Relaxed crystal structures

Pt3Si (I-4), relaxed in r2SCAN:
{"group": "I-4", "cell": {"a": 10.026, "c": 4.686}, "sites": [["Pt", "8g", 0.0699, 0.1154, 0.2489], ["Pt", "8g", 0.3676, 0.0329, 0.97], ["Pt", "8g", 0.1727, 0.2254, 0.7537], ["Si", "8g", 0.2833, 0.0464, 0.4729]]}

Pt3Si (C2/m), relaxed in PBEsol:
{"group": "I2/m", "cell": {"a": 5.379, "b": 7.776, "c": 5.586, "beta": 89.3}, "sites": [["Pt", "4i", 0.3475, 0, 0.2851], ["Pt", "4g", 0, 0.186, 0], ["Pt", "4h", 0.5, 0.2717, 0], ["Si", "4i", 0.2153, 0, 0.7176]]}
